Relaxed structures from a DFT study of a free-standing (001) film of 2 cation layers cut from polar orthorhombic (Pca21) Hf0.5Zr0.5O2; polar axis c, Hf and Zr in alternate planes, bare, faces named by its polarization as cut

They can include metastable forms, forms that only their symmetry keeps from distorting, and reference structures, such as a clean host or a free molecule. Many lattices were held, and may come from another functional. Learned potentials proposed many of the starting structures, and made any amorphous part.

A film (2 Hf, 8 O and 2 Zr atoms), relaxed in r2SCAN+rVV10:
12
Lattice="5.0381 0 0 -0.0016 5.2489 0 0 0 18.5" pbc="T T F"
O 4.459 1.756 7.009
O 1.897 4.394 7.012
Zr 3.127 3.093 7.846
Hf 0.618 0.474 7.892
O 2.075 1.588 8.686
O 4.561 4.23 8.684
O 4.906 1.194 9.815
O 2.352 3.838 9.813
Hf 3.809 4.951 10.607
Zr 1.299 2.334 10.653
O 2.532 1.032 11.486
O 5.006 3.669 11.491

A film (2 Hf, 8 O and 2 Zr atoms), relaxed in r2SCAN+rVV10:
12
Lattice="5.0381 0 0 -0.0016 5.2489 0 0 0 18.3" pbc="T T F"
O 4.72 1.242 6.996
O 0.357 3.879 7.005
Zr 4.151 2.792 8.02
Hf 0.895 0.17 8.102
O 2.427 1.54 8.724
O 2.587 4.192 8.714
O 4.947 1.541 9.576
O 0.068 4.192 9.585
Hf 3.415 0.171 10.197
Zr 1.632 2.792 10.279
O 2.204 1.244 11.304
O 2.875 3.881 11.294
